Relaxed structures from a DFT study of the Si vacancy at the C core of the basal 30° Shockley partial in SiC (P63mc)

They can include metastable forms and reference structures, such as a clean host or a free molecule. Learned potentials proposed many of the starting structures, and made any amorphous part.

The defect in the dipole's cell (C448Si447, charge -1, net moment 1 μB), relaxed in r2SCAN:
895
Lattice="19.1785 -20.1684 -0.681 18.2296 20.1684 0.7312 0 0 12.3107" pbc="T T T"
Si 20.816 -2.2 0.13
C 15.363 -0.339 0.056
C 17.272 -17.958 0.195
Si 20.842 -17.336 0.198
C 20.89 -15.445 0.25
C 20.899 -5.355 0.242
Si 19.105 -4.728 0.232
C 19.054 -2.835 0.157
C 24.435 -2.801 0.183
Si 15.476 -2.218 0.196
Si 26.21 -2.138 0.195
C 15.553 -15.433 0.289
Si 19.116 -14.81 0.262
C 19.142 -12.915 0.293
C 24.506 -12.939 0.31
Si 15.584 -12.282 0.33
Si 20.927 -12.292 0.292
C 15.591 -10.397 0.331
C 20.933 -10.4 0.303
Si 17.368 -9.768 0.307
Si 22.715 -9.765 0.321
C 17.36 -7.877 0.289
C 22.707 -7.864 0.315
Si 15.578 -7.25 0.31
Si 20.919 -7.245 0.284
C 15.558 -5.37 0.283
Si 13.777 -4.728 0.336
Si 24.475 -4.698 0.276
C 13.734 -2.85 0.301
C 13.805 -12.899 0.371
C 10.258 -10.38 0.44
C 26.289 -10.412 0.377
Si 12.036 -9.759 0.388
Si 28.072 -9.778 0.441
C 12.031 -7.877 0.373
Si 10.256 -7.256 0.44
Si 26.287 -7.216 0.387
C 26.283 -5.303 0.356
C 28.068 -7.863 0.47
C 10.248 -5.384 0.463
Si 8.485 -4.757 0.542
Si 29.897 -4.703 0.541
C 31.675 -5.356 0.595
C 8.466 -2.892 0.613
C 29.942 -2.804 0.603
Si 10.182 -2.097 0.58
C 3.226 -2.844 0.681
Si 5.01 -2.222 0.676
Si 31.756 -2.194 0.691
C 5.1 -0.329 0.765
C 31.882 -0.298 0.84
Si 8.764 0.074 0.784
Si 3.345 0.308 0.785
Si 35.426 0.32 0.842
Si 30.144 0.344 0.912
C 3.433 2.199 0.876
Si 7.08 2.737 0.938
C 8.895 2.029 0.984
C 30.204 2.244 1.028
Si 33.742 2.846 0.964
C 7.104 4.652 0.989
Si 5.314 5.319 0.961
Si 7.115 7.848 1.032
Si 28.481 2.974 1.143
Si 10.692 5.243 1.087
Si 32.018 5.379 1.073
C 10.689 7.179 1.103
Si 12.467 2.545 1.215
C 12.461 4.552 1.163
C 28.492 4.831 1.166
Si 26.711 5.426 1.242
C 26.71 7.303 1.236
Si 12.467 7.827 1.178
Si 28.488 7.915 1.18
C 12.463 9.736 1.2
Si 14.246 10.375 1.25
Si 24.93 10.409 1.238
C 24.933 12.292 1.24
Si 12.473 12.914 1.242
C 25 2.254 1.313
C 17.863 4.719 1.337
C 23.184 4.754 1.317
Si 16.07 5.332 1.296
Si 21.404 5.372 1.333
C 16.052 7.232 1.26
C 21.386 7.265 1.303
Si 17.825 7.867 1.29
Si 23.155 7.9 1.284
C 17.817 9.759 1.286
C 23.152 9.78 1.272
Si 19.596 10.396 1.292
C 14.253 12.281 1.277
C 19.605 12.29 1.306
Si 17.828 12.909 1.311
Si 23.162 12.914 1.284
C 17.855 14.801 1.345
C 23.178 14.795 1.32
Si 16.084 15.434 1.341
Si 25.074 0.353 1.434
C 14.32 2.132 1.369
C 19.703 2.213 1.414
Si 17.908 2.826 1.405
Si 23.223 2.865 1.366
Si 21.415 15.432 1.352
C 16.136 17.331 1.404
Si 17.927 17.962 1.425
C 23.344 -0.298 1.52
Si 19.799 0.317 1.521
C 18.008 19.858 1.502
C 18.054 -0.327 1.556
Si 14.37 0.229 1.575
C 19.934 -17.961 1.723
Si 18.17 -17.329 1.742
C 16.395 -2.85 1.733
C 21.733 -2.824 1.692
Si 18.145 -2.213 1.682
Si 23.502 -2.182 1.686
C 18.216 -15.44 1.796
Si 16.448 -14.803 1.827
Si 21.796 -14.818 1.797
C 21.82 -12.919 1.828
Si 18.252 -12.289 1.837
Si 23.61 -12.301 1.846
C 18.26 -10.402 1.843
Si 20.039 -9.768 1.839
C 20.032 -7.873 1.825
Si 18.248 -7.252 1.82
C 18.227 -5.367 1.784
C 23.584 -5.337 1.818
Si 16.44 -4.738 1.801
Si 21.783 -4.719 1.775
C 27.209 -2.723 1.815
C 12.694 -0.443 1.776
C 16.471 -12.911 1.859
Si 12.924 -12.268 1.921
C 12.927 -10.391 1.916
C 23.611 -10.401 1.865
Si 14.702 -9.765 1.875
Si 25.395 -9.766 1.907
C 14.695 -7.879 1.858
C 25.389 -7.852 1.915
Si 12.914 -7.254 1.901
Si 23.599 -7.233 1.858
C 12.895 -5.377 1.893
Si 27.193 -4.658 1.901
Si 12.832 -2.222 1.86
Si 9.367 -9.762 1.988
C 9.365 -7.887 1.983
Si 7.592 -7.267 2.045
Si 28.967 -7.231 2.027
C 28.978 -5.323 2.048
Si 11.113 -4.742 1.99
C 11.068 -2.85 2.048
C 7.596 -5.397 2.08
Si 5.836 -4.753 2.134
Si 29.054 -2.161 2.144
Si 32.584 -4.727 2.159
C 5.852 -2.866 2.204
C 32.635 -2.828 2.229
Si 7.63 -2.271 2.189
Si 2.353 -2.21 2.231
Si 34.435 -2.204 2.27
C 7.749 -0.386 2.301
C 2.429 -0.315 2.303
Si 0.675 0.317 2.322
Si 6.006 0.281 2.322
Si 27.637 0.551 2.348
C 34.524 -0.307 2.37
Si 32.766 0.329 2.405
C 6.125 2.167 2.448
Si 4.35 2.816 2.432
C 29.276 -0.294 2.456
C 32.847 2.22 2.499
C 4.396 4.709 2.486
Si 8.007 5.289 2.548
Si 9.796 2.686 2.597
Si 31.094 2.864 2.569
C 9.789 4.618 2.604
C 31.126 4.753 2.618
C 8.008 7.208 2.574
Si 9.794 7.829 2.633
C 27.622 2.37 2.706
Si 13.373 5.255 2.724
Si 29.371 5.424 2.698
C 13.365 7.184 2.717
C 29.376 7.301 2.71
C 9.788 9.742 2.666
Si 11.569 10.379 2.73
C 11.596 2.073 2.835
Si 25.852 2.92 2.824
C 15.182 4.683 2.824
C 25.829 4.794 2.798
Si 24.055 5.399 2.842
C 18.722 7.25 2.835
C 24.044 7.285 2.821
Si 15.144 7.84 2.783
Si 20.493 7.882 2.839
Si 25.819 7.91 2.782
C 15.139 9.741 2.793
C 20.487 9.769 2.83
C 25.817 9.785 2.769
Si 16.922 10.383 2.822
Si 22.264 10.404 2.816
C 11.57 12.291 2.764
C 16.931 12.283 2.843
C 22.271 12.292 2.825
Si 15.153 12.907 2.827
Si 20.498 12.914 2.848
C 17.032 2.195 2.948
C 22.358 2.23 2.923
Si 15.217 2.786 2.897
Si 20.575 2.845 2.939
C 20.528 4.734 2.881
Si 18.743 5.354 2.869
C 15.18 14.802 2.863
C 20.52 14.8 2.883
Si 18.752 15.433 2.895
C 26.056 -0.247 2.988
Si 22.445 0.334 3.039
C 18.798 17.328 2.954
C 15.421 -0.35 3.112
C 20.702 -0.313 3.081
Si 17.145 0.297 3.072
C 19.055 -2.836 3.236
Si 20.815 -2.2 3.209
Si 11.808 0.183 3.238
C 17.272 -17.957 3.272
Si 20.838 -17.333 3.274
C 20.888 -15.443 3.327
Si 19.115 -14.809 3.339
C 20.899 -5.356 3.321
Si 19.105 -4.73 3.31
C 24.45 -2.788 3.259
Si 15.491 -2.23 3.265
Si 26.237 -2.119 3.278
C 15.554 -15.433 3.366
C 13.806 -12.9 3.449
C 19.141 -12.914 3.371
C 24.5 -12.928 3.388
Si 15.585 -12.285 3.407
Si 20.926 -12.291 3.369
C 15.593 -10.402 3.407
C 20.933 -10.4 3.38
Si 17.371 -9.772 3.384
Si 22.715 -9.766 3.398
C 17.366 -7.883 3.366
C 22.707 -7.865 3.393
Si 15.587 -7.262 3.386
Si 20.919 -7.245 3.362
C 15.573 -5.387 3.358
C 26.285 -5.302 3.432
Si 13.791 -4.767 3.412
Si 24.48 -4.691 3.353
C 13.762 -2.909 3.37
C 10.256 -10.382 3.519
C 26.289 -10.409 3.453
Si 12.038 -9.767 3.465
Si 28.072 -9.777 3.515
C 12.035 -7.89 3.452
C 28.068 -7.861 3.546
Si 10.256 -7.28 3.513
Si 26.287 -7.216 3.463
C 10.249 -5.418 3.534
Si 8.479 -4.792 3.623
Si 29.896 -4.704 3.623
C 31.674 -5.356 3.672
C 8.47 -2.927 3.699
C 29.938 -2.806 3.693
Si 10.233 -2.328 3.66
C 3.214 -2.847 3.76
Si 4.99 -2.223 3.755
Si 31.751 -2.19 3.776
C 5.063 -0.329 3.83
C 31.863 -0.294 3.936
Si 8.586 0.246 3.887
Si 3.323 0.311 3.855
Si 35.428 0.32 3.92
Si 30.105 0.352 4.007
C 3.427 2.202 3.951
Si 7.04 2.795 4.019
Si 33.742 2.847 4.041
Si 5.302 5.338 4.039
C 8.81 2.128 4.075
C 30.207 2.242 4.112
C 7.082 4.689 4.067
Si 7.113 7.853 4.108
C 10.214 -0.52 4.177
Si 28.476 2.931 4.23
C 28.487 4.807 4.248
Si 10.698 5.278 4.164
Si 32.019 5.378 4.151
C 10.688 7.198 4.18
Si 12.472 7.829 4.247
Si 12.534 2.765 4.341
C 12.498 4.664 4.275
Si 26.713 5.419 4.32
C 16.049 7.232 4.334
C 26.71 7.299 4.314
Si 28.487 7.914 4.258
C 12.466 9.738 4.273
C 23.151 9.778 4.35
Si 14.248 10.378 4.325
Si 24.928 10.405 4.317
C 24.932 12.286 4.322
Si 12.474 12.915 4.318
C 24.999 2.263 4.388
Si 23.223 2.866 4.441
C 17.862 4.719 4.412
C 23.183 4.755 4.395
Si 16.068 5.331 4.366
Si 21.403 5.372 4.41
C 21.384 7.264 4.381
Si 17.824 7.867 4.365
Si 23.154 7.899 4.362
C 17.817 9.759 4.363
Si 19.596 10.395 4.37
C 14.254 12.282 4.354
C 19.605 12.29 4.385
Si 17.829 12.91 4.388
Si 23.161 12.91 4.364
C 17.855 14.801 4.424
C 23.173 14.79 4.4
Si 16.084 15.434 4.419
Si 21.411 15.43 4.43
Si 25.113 0.37 4.495
C 14.357 2.175 4.453
C 19.706 2.214 4.492
Si 17.911 2.827 4.477
C 16.136 17.33 4.482
Si 17.927 17.962 4.504
C 18.058 -0.323 4.64
C 23.364 -0.289 4.582
Si 14.539 0.277 4.624
Si 19.802 0.317 4.603
C 18.008 19.858 4.582
C 12.854 -0.384 4.733
C 19.933 -17.96 4.801
Si 18.169 -17.329 4.82
C 16.398 -2.85 4.816
C 21.736 -2.821 4.768
Si 18.148 -2.21 4.762
Si 23.506 -2.174 4.759
C 18.216 -15.439 4.874
Si 16.447 -14.803 4.906
Si 21.79 -14.812 4.876
C 16.47 -12.91 4.938
C 21.817 -12.914 4.906
Si 18.252 -12.289 4.916
Si 23.607 -12.296 4.925
C 18.26 -10.402 4.922
C 23.611 -10.398 4.944
Si 20.039 -9.769 4.917
C 14.708 -7.894 4.936
C 20.032 -7.874 4.904
Si 18.248 -7.253 4.899
Si 23.599 -7.232 4.934
C 18.228 -5.367 4.863
C 23.585 -5.336 4.892
Si 16.441 -4.739 4.879
Si 21.784 -4.717 4.852
C 27.2 -2.733 4.896
Si 12.889 -2.269 4.894
Si 12.924 -12.268 5
C 12.928 -10.392 4.997
Si 14.708 -9.773 4.954
Si 25.395 -9.763 4.984
C 25.39 -7.85 4.992
Si 12.931 -7.284 4.981
C 12.93 -5.426 4.972
Si 27.19 -4.661 4.979
Si 9.367 -9.762 5.07
C 9.368 -7.884 5.069
Si 7.591 -7.272 5.127
Si 28.967 -7.232 5.104
C 28.975 -5.326 5.126
Si 11.16 -4.833 5.057
C 11.177 -3.009 5.081
C 7.592 -5.403 5.163
Si 5.833 -4.754 5.211
Si 32.585 -4.728 5.235
Si 7.607 -2.25 5.243
Si 29.024 -2.149 5.223
C 5.844 -2.869 5.275
C 32.64 -2.831 5.305
Si 2.355 -2.209 5.313
Si 34.437 -2.204 5.347
C 7.613 -0.359 5.346
C 2.435 -0.314 5.391
C 34.532 -0.308 5.446
Si 0.677 0.317 5.405
Si 5.929 0.302 5.395
C 29.164 -0.263 5.517
Si 32.778 0.33 5.474
C 6.098 2.189 5.524
Si 4.334 2.831 5.511
C 32.851 2.221 5.576
Si 31.098 2.866 5.643
C 4.387 4.72 5.563
Si 8.004 5.306 5.623
Si 9.802 2.735 5.655
C 9.795 4.651 5.677
C 31.128 4.755 5.696
C 8.008 7.219 5.652
Si 9.794 7.842 5.711
C 9.788 9.75 5.743
C 27.593 2.375 5.779
Si 13.395 5.322 5.821
Si 29.372 5.426 5.768
C 13.374 7.225 5.803
C 29.377 7.303 5.786
C 25.817 9.785 5.849
Si 11.572 10.381 5.806
C 11.571 12.292 5.841
C 10.249 -0.506 5.919
C 11.641 2.156 5.878
Si 25.838 2.931 5.899
C 15.19 4.708 5.909
C 25.823 4.801 5.878
Si 18.742 5.355 5.947
Si 24.051 5.403 5.92
C 18.72 7.251 5.913
C 24.043 7.287 5.899
Si 15.153 7.856 5.862
Si 20.493 7.882 5.917
Si 25.818 7.91 5.86
C 15.145 9.752 5.87
C 20.487 9.769 5.908
Si 16.926 10.388 5.9
Si 22.264 10.404 5.895
C 16.933 12.286 5.921
C 22.271 12.292 5.905
Si 15.154 12.908 5.904
Si 20.498 12.914 5.927
C 15.181 14.802 5.941
C 25.95 -0.284 6.045
C 17.042 2.204 6.031
C 22.361 2.23 6.001
Si 15.241 2.816 5.982
Si 20.576 2.845 6.017
C 20.527 4.735 5.959
C 20.52 14.801 5.964
Si 18.753 15.434 5.975
C 18.799 17.329 6.035
Si 11.887 0.271 6.13
Si 22.457 0.335 6.11
Si 27.591 0.555 6.142
C 15.423 -0.334 6.209
C 20.709 -0.311 6.161
Si 17.158 0.308 6.162
C 19.055 -2.834 6.317
C 24.434 -2.801 6.338
Si 15.503 -2.22 6.348
Si 20.818 -2.199 6.288
C 17.272 -17.957 6.351
Si 20.836 -17.333 6.353
C 15.553 -15.433 6.445
C 20.887 -15.442 6.405
Si 19.114 -14.808 6.418
C 19.141 -12.913 6.45
Si 20.926 -12.29 6.448
C 17.364 -7.879 6.446
Si 20.919 -7.244 6.44
C 15.568 -5.376 6.439
C 20.899 -5.354 6.399
Si 19.105 -4.728 6.389
Si 24.474 -4.698 6.432
C 13.759 -2.868 6.448
Si 26.209 -2.138 6.35
C 13.805 -12.899 6.528
C 24.501 -12.927 6.465
Si 15.585 -12.284 6.488
C 15.593 -10.401 6.49
C 20.933 -10.399 6.459
C 26.289 -10.405 6.532
Si 12.037 -9.764 6.547
Si 17.37 -9.77 6.463
Si 22.715 -9.764 6.477
C 12.035 -7.884 6.534
C 22.708 -7.862 6.471
Si 15.584 -7.256 6.464
Si 26.287 -7.215 6.543
C 26.283 -5.302 6.511
Si 13.788 -4.751 6.486
Si 10.264 -2.298 6.539
C 10.257 -10.381 6.6
Si 28.073 -9.774 6.595
C 28.069 -7.86 6.625
Si 10.258 -7.268 6.602
C 10.256 -5.398 6.621
C 31.675 -5.355 6.75
Si 8.487 -4.77 6.686
Si 29.897 -4.703 6.696
C 8.497 -2.895 6.734
C 3.225 -2.844 6.841
C 29.942 -2.804 6.759
Si 5.007 -2.219 6.836
Si 31.756 -2.194 6.847
Si 8.682 0.254 6.775
C 5.08 -0.325 6.935
C 31.883 -0.298 6.995
Si 3.332 0.312 6.951
Si 35.425 0.32 7.001
C 3.424 2.203 7.031
Si 30.145 0.344 7.067
C 8.846 2.125 7.122
Si 7.05 2.79 7.084
Si 33.742 2.846 7.121
C 7.088 4.687 7.14
Si 5.303 5.338 7.115
C 30.204 2.244 7.183
Si 10.698 5.3 7.244
Si 32.018 5.379 7.23
Si 7.112 7.858 7.186
Si 28.481 2.974 7.299
C 28.492 4.831 7.322
C 10.689 7.213 7.259
Si 12.473 7.846 7.333
Si 28.488 7.914 7.337
Si 12.54 2.818 7.401
C 12.503 4.704 7.351
Si 26.711 5.425 7.398
C 16.051 7.242 7.415
C 26.709 7.303 7.393
Si 17.826 7.871 7.445
Si 23.154 7.899 7.44
C 12.466 9.748 7.354
C 17.819 9.762 7.441
C 23.152 9.779 7.429
Si 14.25 10.382 7.404
Si 19.597 10.397 7.448
Si 24.929 10.408 7.398
C 14.255 12.285 7.432
C 24.934 12.289 7.405
Si 12.474 12.916 7.397
Si 23.163 12.913 7.444
C 14.353 2.2 7.527
C 24.999 2.254 7.469
Si 23.222 2.866 7.522
C 17.864 4.723 7.493
C 23.182 4.755 7.474
Si 16.074 5.344 7.45
Si 21.402 5.372 7.489
C 21.384 7.265 7.459
C 19.605 12.291 7.463
Si 17.829 12.911 7.467
C 17.855 14.802 7.502
C 23.179 14.795 7.482
Si 16.083 15.434 7.497
Si 21.415 15.432 7.51
Si 25.074 0.353 7.59
C 19.706 2.215 7.572
Si 17.914 2.833 7.561
C 16.135 17.331 7.561
Si 17.926 17.962 7.583
C 12.738 -0.343 7.712
C 18.054 -0.32 7.725
C 23.344 -0.297 7.678
Si 14.489 0.308 7.699
Si 19.802 0.319 7.684
C 18.007 19.858 7.664
C 21.733 -2.823 7.849
Si 18.147 -2.208 7.844
Si 23.502 -2.182 7.842
C 19.935 -17.96 7.881
Si 18.171 -17.329 7.899
C 18.224 -5.362 7.942
Si 21.783 -4.718 7.931
C 16.39 -2.839 7.901
C 18.217 -15.44 7.952
Si 16.448 -14.803 7.984
Si 21.793 -14.816 7.952
C 16.471 -12.91 8.017
C 21.818 -12.917 7.984
Si 18.252 -12.288 7.995
Si 23.606 -12.295 8.003
C 18.26 -10.4 8.001
C 23.611 -10.398 8.021
Si 14.701 -9.761 8.032
Si 20.039 -9.767 7.996
C 14.693 -7.872 8.014
C 20.031 -7.871 7.982
Si 18.246 -7.249 7.977
Si 23.599 -7.232 8.015
C 12.897 -5.356 8.05
C 23.584 -5.336 7.974
Si 16.437 -4.731 7.961
C 27.209 -2.723 7.97
Si 12.851 -2.214 7.966
Si 12.924 -12.266 8.079
C 12.927 -10.388 8.076
Si 25.395 -9.764 8.063
C 25.39 -7.851 8.071
Si 12.914 -7.244 8.058
Si 11.122 -4.714 8.141
Si 27.193 -4.657 8.057
Si 9.368 -9.755 8.15
C 9.37 -7.874 8.151
Si 7.597 -7.255 8.206
Si 28.967 -7.23 8.183
C 7.61 -5.377 8.24
C 28.978 -5.322 8.203
C 11.085 -2.785 8.161
Si 5.849 -4.739 8.287
Si 32.583 -4.727 8.314
C 5.893 -2.848 8.349
Si 7.686 -2.236 8.313
Si 29.054 -2.161 8.299
C 32.634 -2.828 8.385
Si 2.358 -2.208 8.39
Si 34.434 -2.203 8.427
C 7.854 -0.35 8.394
C 2.436 -0.313 8.472
C 34.523 -0.307 8.527
Si 0.679 0.317 8.485
Si 6.049 0.292 8.458
Si 27.637 0.551 8.503
C 29.276 -0.294 8.611
Si 32.765 0.329 8.561
C 6.121 2.181 8.592
Si 4.345 2.82 8.583
C 4.393 4.714 8.639
C 32.847 2.22 8.655
Si 9.783 2.741 8.721
Si 31.094 2.864 8.725
C 9.787 4.655 8.749
Si 7.998 5.311 8.7
C 8.005 7.222 8.729
C 31.126 4.753 8.774
Si 9.792 7.843 8.792
C 9.788 9.75 8.823
C 11.63 2.192 8.895
C 27.622 2.37 8.861
Si 13.391 5.327 8.908
Si 29.371 5.424 8.854
C 13.373 7.228 8.888
C 29.377 7.302 8.867
Si 15.153 7.858 8.945
Si 25.82 7.912 8.938
C 15.144 9.753 8.95
C 25.819 9.787 8.927
Si 11.571 10.383 8.887
C 11.571 12.294 8.92
Si 25.852 2.92 8.979
C 15.187 4.715 8.989
C 20.526 4.735 9.039
C 25.829 4.794 8.954
Si 18.742 5.357 9.028
Si 24.055 5.4 8.997
C 18.72 7.252 8.992
C 24.045 7.286 8.977
Si 20.493 7.883 8.995
C 20.487 9.77 8.986
Si 16.926 10.389 8.978
Si 22.264 10.405 8.973
C 16.933 12.287 8.998
C 22.27 12.293 8.983
Si 15.154 12.909 8.983
Si 20.498 12.915 9.005
C 15.18 14.803 9.019
C 20.521 14.802 9.041
C 26.056 -0.247 9.144
C 17.033 2.207 9.11
C 22.356 2.23 9.08
Si 15.234 2.826 9.068
Si 20.573 2.846 9.098
Si 18.753 15.434 9.052
C 18.801 17.329 9.112
C 20.699 -0.311 9.243
Si 11.87 0.336 9.169
Si 17.131 0.31 9.239
Si 22.444 0.335 9.197
C 15.372 -0.318 9.284
C 17.272 -17.957 9.428
Si 20.845 -17.337 9.431
C 19.052 -2.833 9.396
C 24.451 -2.788 9.415
Si 15.477 -2.206 9.43
Si 20.814 -2.199 9.367
Si 26.238 -2.118 9.434
C 15.554 -15.433 9.522
C 20.891 -15.445 9.483
Si 19.117 -14.81 9.496
C 19.142 -12.914 9.527
C 24.498 -12.925 9.543
Si 20.927 -12.291 9.526
C 20.933 -10.4 9.537
Si 17.367 -9.766 9.54
C 17.358 -7.873 9.522
C 22.707 -7.864 9.549
Si 15.576 -7.245 9.543
Si 20.918 -7.244 9.519
C 15.553 -5.362 9.516
C 20.897 -5.354 9.478
Si 19.103 -4.727 9.468
Si 24.481 -4.691 9.509
C 13.721 -2.824 9.531
C 13.807 -12.898 9.605
Si 15.585 -12.281 9.564
C 15.59 -10.395 9.565
C 26.289 -10.409 9.611
Si 12.037 -9.754 9.622
Si 22.715 -9.766 9.555
C 12.033 -7.869 9.609
Si 26.287 -7.216 9.62
C 26.285 -5.302 9.587
Si 13.772 -4.717 9.571
C 10.259 -10.377 9.676
Si 28.073 -9.776 9.675
C 28.069 -7.861 9.703
Si 10.262 -7.24 9.676
C 10.266 -5.353 9.701
C 31.674 -5.356 9.828
Si 8.502 -4.737 9.775
Si 29.895 -4.704 9.779
C 8.524 -2.848 9.843
C 29.938 -2.806 9.849
Si 10.287 -2.166 9.818
C 3.234 -2.84 9.911
Si 5.021 -2.216 9.903
Si 31.75 -2.189 9.931
C 5.13 -0.324 9.987
Si 3.361 0.31 10.013
Si 8.67 0.313 10.019
C 31.862 -0.294 10.091
C 10.409 -0.245 10.136
Si 35.428 0.32 10.077
C 3.439 2.199 10.108
Si 30.104 0.352 10.162
C 8.789 2.176 10.194
Si 7.028 2.812 10.16
Si 33.742 2.847 10.197
C 7.075 4.7 10.217
Si 5.299 5.343 10.193
C 30.206 2.242 10.267
Si 10.689 5.283 10.325
Si 32.019 5.379 10.307
C 10.685 7.201 10.338
Si 7.112 7.853 10.266
Si 28.476 2.931 10.386
C 12.488 4.683 10.43
C 28.487 4.807 10.403
Si 12.47 7.836 10.417
Si 28.488 7.918 10.414
C 12.464 9.742 10.435
C 24.999 2.263 10.543
Si 12.51 2.793 10.454
Si 16.069 5.339 10.535
Si 26.713 5.421 10.476
C 16.05 7.238 10.496
C 21.385 7.266 10.536
C 26.711 7.301 10.47
Si 17.825 7.87 10.524
Si 23.155 7.901 10.517
C 17.818 9.761 10.519
C 23.153 9.781 10.505
Si 14.248 10.379 10.484
Si 19.597 10.397 10.526
Si 24.93 10.412 10.473
C 14.254 12.283 10.511
C 19.605 12.291 10.54
C 24.934 12.294 10.477
Si 12.473 12.915 10.476
Si 17.829 12.911 10.545
Si 23.163 12.917 10.518
C 14.335 2.213 10.607
Si 17.906 2.83 10.644
Si 23.224 2.867 10.597
C 17.861 4.721 10.573
C 23.183 4.756 10.55
Si 21.404 5.373 10.566
C 17.855 14.802 10.58
C 23.182 14.8 10.553
Si 16.084 15.434 10.575
Si 21.418 15.435 10.584
C 16.136 17.331 10.638
C 23.365 -0.289 10.737
Si 25.113 0.37 10.65
C 19.7 2.214 10.651
Si 17.927 17.962 10.659
C 18.008 19.858 10.739
C 12.733 -0.281 10.794
C 18.033 -0.32 10.801
Si 14.465 0.328 10.816
Si 19.788 0.318 10.762
C 21.737 -2.821 10.923
Si 18.137 -2.208 10.919
Si 23.507 -2.174 10.914
C 19.939 -17.962 10.957
Si 18.172 -17.331 10.975
C 18.218 -15.441 11.029
Si 21.796 -14.817 11.032
C 18.221 -5.363 11.018
C 23.585 -5.337 11.048
Si 16.433 -4.73 11.037
Si 21.785 -4.717 11.007
C 16.382 -2.841 10.971
Si 16.448 -14.803 11.061
C 16.471 -12.91 11.093
C 21.82 -12.918 11.062
Si 18.253 -12.288 11.071
Si 23.609 -12.3 11.083
C 18.259 -10.4 11.077
C 23.611 -10.401 11.101
Si 14.701 -9.76 11.109
Si 20.038 -9.768 11.073
Si 25.396 -9.765 11.141
C 14.693 -7.872 11.091
C 20.029 -7.872 11.059
C 25.39 -7.851 11.148
Si 12.915 -7.242 11.136
Si 18.244 -7.249 11.054
Si 23.599 -7.233 11.09
C 12.899 -5.362 11.129
Si 27.191 -4.661 11.135
C 27.2 -2.733 11.051
Si 12.836 -2.167 11.099
Si 12.924 -12.264 11.154
C 12.927 -10.386 11.151
Si 9.369 -9.752 11.223
C 9.37 -7.869 11.218
Si 11.129 -4.714 11.249
Si 7.596 -7.253 11.277
Si 28.967 -7.232 11.261
C 7.605 -5.376 11.309
C 28.975 -5.326 11.282
C 11.104 -2.82 11.323
C 11.46 0.395 11.26
Si 5.842 -4.743 11.364
Si 32.585 -4.728 11.391
C 5.866 -2.857 11.426
Si 7.64 -2.242 11.401
Si 29.024 -2.15 11.378
C 32.639 -2.831 11.46
Si 2.364 -2.209 11.463
Si 34.437 -2.204 11.502
C 7.757 -0.36 11.514
C 2.45 -0.314 11.538
C 34.53 -0.308 11.601
Si 0.685 0.316 11.557
Si 6.019 0.291 11.561
Si 32.777 0.33 11.629
C 29.164 -0.263 11.672
C 6.125 2.177 11.679
C 32.85 2.221 11.731
Si 4.351 2.819 11.668
C 4.395 4.711 11.719
C 11.506 1.902 11.803
Si 9.757 2.687 11.775
Si 31.098 2.866 11.798
C 9.788 4.614 11.831
Si 8.003 5.29 11.78
C 8.008 7.207 11.809
C 27.593 2.375 11.935
C 31.128 4.755 11.85
Si 29.373 5.427 11.922
C 29.378 7.304 11.94
Si 9.793 7.831 11.873
C 9.787 9.743 11.902
C 25.823 4.801 12.033
Si 13.376 5.282 11.993
C 13.367 7.201 11.969
Si 15.147 7.847 12.024
Si 25.82 7.913 12.014
C 15.141 9.746 12.028
C 25.82 9.789 12.002
Si 11.569 10.38 11.966
Si 22.264 10.406 12.049
C 11.57 12.291 11.998
Si 25.838 2.931 12.054
C 15.182 4.699 12.072
C 20.528 4.735 12.115
Si 18.743 5.355 12.105
Si 24.052 5.404 12.075
C 18.722 7.251 12.069
C 24.044 7.289 12.054
Si 20.494 7.883 12.073
C 20.487 9.77 12.063
Si 16.923 10.385 12.056
C 16.932 12.284 12.076
C 22.271 12.295 12.058
Si 15.153 12.907 12.061
Si 20.498 12.915 12.081
C 15.181 14.801 12.096
C 20.522 14.803 12.116
Si 18.754 15.435 12.129
C 25.95 -0.284 12.199
C 17.022 2.2 12.189
C 22.36 2.23 12.156
Si 15.214 2.805 12.157
Si 20.575 2.845 12.174
C 18.804 17.33 12.188
C 20.707 -0.313 12.311
Si 17.114 0.302 12.326
Si 22.455 0.335 12.263
Si 27.592 0.555 12.297
